Relaxed crystal structures

BeHgGe2P4 (I-4), relaxed in r2SCAN:
{"group": "I-4", "cell": {"a": 5.434, "c": 10.738}, "sites": [["Be", "2a", 0, 0, 0], ["Hg", "2c", 0, 0.5, 0.25], ["Ge", "2b", 0, 0, 0.5], ["Ge", "2d", 0, 0.5, 0.75], ["P", "8g", 0.2247, 0.253, 0.8853]]}
